Relaxed crystal structures

Ca2Rh2CuSi3 (Amm2), relaxed in r2SCAN:
{"group": "Amm2", "cell": {"a": 4.096, "b": 4.158, "c": 16.534}, "sites": [["Ca", "2a", 0, 0, 0], ["Ca", "2b", 0.5, 0, 0.2022], ["Rh", "2a", 0, 0, 0.3499], ["Rh", "2b", 0.5, 0, 0.8515], ["Cu", "2a", 0, 0, 0.6355], ["Si", "2a", 0, 0, 0.7777], ["Si", "2b", 0.5, 0, 0.4245], ["Si", "2b", 0.5, 0, 0.569]]}

Li2Ni3CuSi2 (P-4m2), relaxed in r2SCAN:
{"group": "P-4m2", "cell": {"a": 3.913, "c": 5.543}, "sites": [["Cu", "1a", 0, 0, 0], ["Ni", "1b", 0.5, 0.5, 0], ["Ni", "1c", 0.5, 0.5, 0.5], ["Ni", "1d", 0, 0, 0.5], ["Si", "2g", 0, 0.5, 0.2601], ["Li", "2g", 0, 0.5, 0.7497]]}

Mn3CuSi4 (R3), relaxed in r2SCAN:
{"group": "R3", "cell": {"a": 6.39, "c": 7.844}, "sites": [["Cu", "3a", 0, 0, 0.137], ["Mn", "9b", 0.3507, 0.421, 0.2767], ["Si", "3a", 0, 0, 0.8329], ["Si", "9b", 0.9617, 0.2362, 0.3772]]}

Ni3CuBe2Si2 (P-4m2), relaxed in r2SCAN:
{"group": "P-4m2", "cell": {"a": 3.826, "c": 5.476}, "sites": [["Cu", "1a", 0, 0, 0], ["Ni", "1b", 0.5, 0.5, 0], ["Ni", "1c", 0.5, 0.5, 0.5], ["Ni", "1d", 0, 0, 0.5], ["Si", "2g", 0, 0.5, 0.2584], ["Be", "2g", 0, 0.5, 0.7434]]}

NiCuBeSi (P4/nmm), relaxed in r2SCAN:
{"group": "P4/nmm", "origin": 1, "cell": {"a": 3.884, "c": 5.455}, "sites": [["Cu", "2a", 0, 0, 0], ["Ni", "2b", 0, 0, 0.5], ["Si", "2c", 0, 0.5, 0.2662], ["Be", "2c", 0, 0.5, 0.7375]]}

Fe3CuBe2Si2 (P-4m2), relaxed in r2SCAN:
{"group": "P-4m2", "cell": {"a": 3.799, "c": 5.573}, "sites": [["Cu", "1a", 0, 0, 0], ["Fe", "1b", 0.5, 0.5, 0], ["Fe", "1c", 0.5, 0.5, 0.5], ["Fe", "1d", 0, 0, 0.5], ["Si", "2g", 0, 0.5, 0.2767], ["Be", "2g", 0, 0.5, 0.7234]]}

Fe3CuBe2Si2 (P-4m2), no spin, relaxed in r2SCAN:
{"group": "P-4m2", "cell": {"a": 3.795, "c": 5.425}, "sites": [["Cu", "1a", 0, 0, 0], ["Fe", "1b", 0.5, 0.5, 0], ["Fe", "1c", 0.5, 0.5, 0.5], ["Fe", "1d", 0, 0, 0.5], ["Si", "2g", 0, 0.5, 0.2696], ["Be", "2g", 0, 0.5, 0.7307]]}

Co3CuBe2Si2 (P-4m2), relaxed in r2SCAN:
{"group": "P-4m2", "cell": {"a": 3.796, "c": 5.451}, "sites": [["Cu", "1a", 0, 0, 0], ["Co", "1b", 0.5, 0.5, 0], ["Co", "1c", 0.5, 0.5, 0.5], ["Co", "1d", 0, 0, 0.5], ["Si", "2g", 0, 0.5, 0.2644], ["Be", "2g", 0, 0.5, 0.7374]]}

LiNi4CuSi2 (P4/mmm), relaxed in r2SCAN:
{"group": "P4/mmm", "cell": {"a": 3.872, "c": 5.619}, "sites": [["Li", "1a", 0, 0, 0], ["Cu", "1d", 0.5, 0.5, 0.5], ["Si", "1c", 0.5, 0.5, 0], ["Si", "1b", 0, 0, 0.5], ["Ni", "4i", 0, 0.5, 0.2463]]}

Ni4CuZnSi2 (P4/mmm), relaxed in r2SCAN:
{"group": "P4/mmm", "cell": {"a": 3.952, "c": 5.595}, "sites": [["Zn", "1a", 0, 0, 0], ["Cu", "1d", 0.5, 0.5, 0.5], ["Si", "1c", 0.5, 0.5, 0], ["Si", "1b", 0, 0, 0.5], ["Ni", "4i", 0, 0.5, 0.2495]]}
